Relaxed crystal structures

Rb3Cu8Se6 (C2/m), relaxed in r2SCAN+rVV10:
{"group": "C2/m", "cell": {"a": 18.3, "b": 3.958, "c": 10.139, "beta": 106.57}, "sites": [["Rb", "2a", 0, 0, 0], ["Rb", "4i", 0.1902, 0, 0.3057], ["Cu", "4i", 0.018, 0, 0.6357], ["Cu", "4i", 0.1978, 0, 0.9111], ["Cu", "4i", 0.3949, 0, 0.2177], ["Cu", "4i", 0.4231, 0, 0.4692], ["Se", "4i", 0.154, 0, 0.6487], ["Se", "4i", 0.3389, 0, 0.9776], ["Se", "4i", 0.4641, 0, 0.7111]]}

Tl5Cu14Se10 (C2/m), relaxed in r2SCAN+rVV10:
{"group": "C2/m", "cell": {"a": 18.275, "b": 3.86, "c": 18.252, "beta": 118.6}, "sites": [["Tl", "2a", 0, 0, 0], ["Tl", "4i", 0.1134, 0, 0.6015], ["Tl", "4i", 0.2242, 0, 0.181], ["Cu", "4i", 0.0258, 0, 0.2168], ["Cu", "4i", 0.0891, 0, 0.3794], ["Cu", "4i", 0.1901, 0, 0.9515], ["Cu", "4i", 0.3043, 0, 0.532], ["Cu", "4i", 0.3655, 0, 0.6866], ["Cu", "4i", 0.4209, 0, 0.1275], ["Cu", "4i", 0.4783, 0, 0.2825], ["Se", "4i", 0.1139, 0, 0.7938], ["Se", "4i", 0.2269, 0, 0.3835], ["Se", "4i", 0.3359, 0, 0.9798], ["Se", "4i", 0.429, 0, 0.8334], ["Se", "4i", 0.4549, 0, 0.5691]]}

RbCu2Se2 (I4/mmm), relaxed in r2SCAN+rVV10:
{"group": "I4/mmm", "cell": {"a": 3.926, "c": 14.252}, "sites": [["Rb", "2a", 0, 0, 0], ["Cu", "4d", 0, 0.5, 0.25], ["Se", "4e", 0, 0, 0.3524]]}
